Relaxed structures: Cmcm Fe3Al2Si4(010) on Fm-3m Th(110)

1 cell of Fe3Al2Si4(010) on 2 of Th(110), with [100] along [1-10]; the film is strained by +0.8% and −1.9% in the plane and +0.8% along its normal. The learned potential PET-MAD placed the film on the substrate, for up to three pairs of terminations. DFT then relaxed up to 6 Å on each side of the interface, with the rest of the substrate held and the rest of the film rigid, and the same atoms of each slab alone.

The interface (8 Al, 12 Fe, 16 Si and 14 Th atoms), relaxed in r2SCAN+rVV10:
50
Lattice="3.551 0 0 0 10.0437 0 0 0 35.84" pbc="T T F"
Th 0.022 0.018 6.6
Th 0.022 5.04 6.6
Th 1.792 2.518 8.203
Th 1.792 7.54 8.203
Th 0.009 0.001 9.928
Th 0.009 5.023 9.928
Th 1.776 2.511 11.615
Th 1.776 7.533 11.615
Th 3.521 0.082 13.368
Th 3.398 4.979 13.383
Th 1.513 7.373 15.097
Th 1.516 2.773 15.461
Th 3.186 9.844 16.566
Th 3.187 5.707 17.662
Si 3.208 2.836 17.94
Al 1.392 8.231 18.584
Al 1.397 1.009 18.657
Fe 1.383 3.317 19.709
Fe 1.382 5.918 19.848
Fe 3.158 9.626 19.833
Si 3.159 1.883 20.214
Si 3.156 7.346 20.218
Si 3.156 4.592 20.636
Si 1.379 9.629 21.163
Si 1.377 2.284 21.836
Si 1.375 6.974 21.875
Fe 1.376 4.603 22.233
Fe 3.151 0.846 22.26
Fe 3.15 8.399 22.28
Al 3.15 3.213 23.35
Al 3.149 6.001 23.354
Si 1.373 9.635 23.523
Si 1.374 4.611 24.624
Al 3.15 1.009 24.759
Al 3.15 8.214 24.758
Fe 1.376 9.633 25.847
Fe 3.149 3.351 25.894
Fe 3.151 5.869 25.891
Si 1.374 1.942 26.273
Si 1.375 7.276 26.271
Si 1.375 4.61 26.951
Si 3.15 9.633 27.213
Si 3.15 2.253 27.988
Si 3.149 6.967 27.986
Fe 1.371 0.838 28.299
Fe 3.151 4.611 28.328
Fe 1.372 8.384 28.292
Al 1.373 3.24 29.399
Al 1.37 5.981 29.399
Si 3.151 9.632 29.535

The strained slab of Cmcm Fe3Al2Si4(010) alone (8 Al, 12 Fe and 16 Si atoms), relaxed in r2SCAN+rVV10:
36
Lattice="3.551 0 0 0 10.0437 0 0 0 24" pbc="T T F"
Si 2.775 4.539 6.5
Al 1 0.892 6.647
Al 1 8.179 6.647
Fe 1 3.301 7.736
Fe 1 5.772 7.736
Fe 2.775 9.558 7.67
Si 2.775 1.887 8.031
Si 2.775 7.185 8.032
Si 2.775 4.535 8.857
Si 1 9.557 9.051
Si 1 2.196 9.746
Si 1 6.877 9.746
Fe 2.775 0.76 10.14
Fe 2.775 8.312 10.14
Fe 1 4.536 10.227
Al 2.775 3.119 11.292
Al 2.775 5.954 11.292
Si 1 9.559 11.422
Si 0.999 4.537 12.544
Al 2.776 0.934 12.679
Al 2.775 8.139 12.678
Fe 2.775 3.276 13.813
Fe 2.776 5.795 13.811
Fe 1.001 9.559 13.766
Si 0.999 1.868 14.193
Si 1.001 7.202 14.191
Si 1 4.535 14.871
Si 2.775 9.558 15.133
Si 2.776 2.178 15.907
Si 2.775 6.893 15.906
Fe 0.997 0.763 16.218
Fe 2.776 4.536 16.248
Fe 0.998 8.31 16.212
Al 0.999 3.166 17.319
Al 0.996 5.907 17.318
Si 2.777 9.557 17.455

The interface (8 Al, 12 Fe, 16 Si and 14 Th atoms), relaxed in r2SCAN+rVV10:
50
Lattice="3.551 0 0 0 10.0437 0 0 0 38.4" pbc="T T F"
Th 0.022 0.018 7.375
Th 0.022 5.04 7.375
Th 1.792 2.518 8.979
Th 1.792 7.54 8.979
Th 0.009 0.001 10.704
Th 0.009 5.023 10.704
Th 1.776 2.511 12.39
Th 1.776 7.533 12.39
Th 3.543 0.01 14.159
Th 3.503 5.019 14.178
Th 1.755 2.343 15.989
Th 1.758 7.72 15.997
Th 3.508 5.027 17.448
Th 3.518 10.04 18.628
Al 1.713 3.208 19.202
Al 1.713 6.838 19.205
Fe 3.48 5.022 20.441
Fe 1.706 1.22 20.64
Fe 1.707 8.822 20.644
Si 3.484 2.682 20.895
Si 3.485 7.362 20.898
Si 3.482 0 21.592
Si 1.705 5.021 21.802
Si 1.705 2.371 22.604
Si 1.705 7.67 22.606
Fe 1.707 0 23.049
Fe 3.48 3.786 22.979
Fe 3.48 6.256 22.979
Al 3.481 1.413 24.116
Al 3.481 8.63 24.117
Si 1.705 5.02 24.218
Si 1.705 -0.001 25.379
Al 3.481 3.595 25.508
Al 3.481 6.447 25.508
Fe 3.48 1.253 26.624
Fe 1.706 5.022 26.579
Fe 3.48 8.791 26.625
Si 1.706 2.657 27.013
Si 1.705 7.385 27.014
Si 1.703 0.002 27.73
Si 3.481 5.023 27.938
Si 3.479 2.341 28.715
Si 3.479 7.702 28.716
Fe 1.704 3.786 29.02
Fe 1.703 6.26 29.024
Fe 3.478 -0.001 29.062
Al 1.702 1.466 30.297
Si 3.481 5.022 30.257
Al 1.703 8.571 30.3
Si 3.481 10.04 31.435

The strained slab of Cmcm Fe3Al2Si4(010) alone (8 Al, 12 Fe and 16 Si atoms), relaxed in r2SCAN+rVV10:
36
Lattice="3.551 0 0 0 10.0437 0 0 0 25.6" pbc="T T F"
Al 0.847 3.4 6.781
Al 0.847 6.155 6.781
Fe 0.847 1.082 7.877
Fe 2.623 4.778 7.861
Fe 0.847 8.474 7.877
Si 2.623 2.425 8.204
Si 2.623 7.13 8.204
Si 2.623 9.8 8.644
Si 0.847 4.777 9.236
Si 0.847 2.088 9.882
Si 0.847 7.467 9.881
Fe 2.623 3.527 10.307
Fe 2.623 6.028 10.306
Fe 0.847 9.799 10.334
Al 2.623 1.159 11.401
Al 2.623 8.395 11.401
Si 0.848 4.777 11.577
Si 0.848 9.798 12.691
Al 2.623 3.35 12.819
Al 2.623 6.202 12.82
Fe 2.623 1.008 13.935
Fe 0.849 4.777 13.891
Fe 2.622 8.546 13.936
Si 0.848 2.412 14.325
Si 0.847 7.14 14.326
Si 0.846 9.8 15.042
Si 2.623 4.778 15.249
Si 2.622 2.096 16.027
Si 2.622 7.457 16.027
Fe 0.846 3.541 16.332
Fe 0.846 6.015 16.336
Fe 2.62 9.798 16.374
Al 0.845 1.221 17.608
Si 2.624 4.777 17.569
Al 0.845 8.327 17.612
Si 2.623 9.795 18.747

The interface (8 Al, 12 Fe, 16 Si and 14 Th atoms), relaxed in r2SCAN+rVV10:
50
Lattice="3.551 0 0 0 10.0437 0 0 0 38.4" pbc="T T F"
Th 0.022 0.018 7.638
Th 0.022 5.04 7.638
Th 1.792 2.518 9.242
Th 1.792 7.54 9.242
Th 0.009 0.001 10.967
Th 0.009 5.023 10.967
Th 1.776 2.511 12.653
Th 1.776 7.533 12.653
Th 3.528 5.08 14.444
Th 3.525 9.989 14.444
Th 1.745 2.513 15.989
Th 1.734 7.536 16.484
Th 3.505 0.491 18.149
Th 3.504 4.535 18.149
Si 3.509 7.535 18.931
Si 3.509 2.513 20.175
Al 1.734 6.142 20.203
Al 1.734 8.927 20.203
Fe 1.736 1.259 21.373
Fe 1.736 3.766 21.374
Fe 3.511 7.534 21.364
Si 3.511 5.187 21.739
Si 3.511 9.882 21.74
Si 3.512 2.512 22.503
Si 1.735 7.535 22.723
Si 1.735 0.168 23.416
Si 1.735 4.856 23.416
Fe 3.511 6.291 23.818
Fe 3.512 8.777 23.818
Fe 1.736 2.512 23.858
Al 3.511 1.082 24.967
Al 3.511 3.942 24.966
Si 1.735 7.533 25.111
Si 1.735 2.512 26.194
Al 3.511 6.136 26.363
Al 3.511 8.934 26.365
Fe 1.736 7.535 27.442
Fe 3.511 1.25 27.459
Fe 3.511 3.774 27.456
Si 1.736 5.197 27.863
Si 1.736 9.868 27.866
Si 1.736 2.512 28.509
Si 3.511 7.534 29.086
Si 3.511 0.154 29.556
Si 3.509 4.871 29.553
Fe 3.511 2.513 29.873
Fe 1.733 6.219 29.871
Fe 1.734 8.851 29.877
Al 1.734 1.158 30.94
Al 1.73 3.865 30.939

The strained slab of Cmcm Fe3Al2Si4(010) alone (8 Al, 12 Fe and 16 Si atoms), relaxed in r2SCAN+rVV10:
36
Lattice="3.551 0 0 0 10.0437 0 0 0 25.6" pbc="T T F"
Si 3.157 7.528 6.709
Si 3.157 2.662 7.949
Al 1.382 6.095 7.931
Al 1.382 8.985 7.911
Fe 1.382 1.268 9.2
Fe 1.382 3.747 9.209
Fe 3.157 7.528 9.225
Si 3.157 5.199 9.519
Si 3.157 9.866 9.507
Si 3.157 2.473 10.299
Si 1.382 7.534 10.538
Si 1.382 0.17 11.212
Si 1.382 4.851 11.222
Fe 3.157 6.282 11.631
Fe 3.157 8.784 11.627
Fe 1.381 2.509 11.682
Al 3.157 1.066 12.778
Al 3.157 3.944 12.777
Si 1.382 7.527 12.923
Si 1.381 2.506 14.006
Al 3.158 6.13 14.175
Al 3.158 8.928 14.177
Fe 3.157 1.244 15.271
Fe 3.158 3.768 15.269
Fe 1.383 7.529 15.254
Si 1.382 5.191 15.675
Si 1.382 9.862 15.678
Si 1.382 2.506 16.321
Si 3.158 7.528 16.898
Si 3.157 0.148 17.368
Si 3.156 4.865 17.365
Fe 3.158 2.507 17.686
Fe 1.38 6.213 17.683
Fe 1.381 8.845 17.69
Al 1.381 1.152 18.753
Al 1.377 3.859 18.751
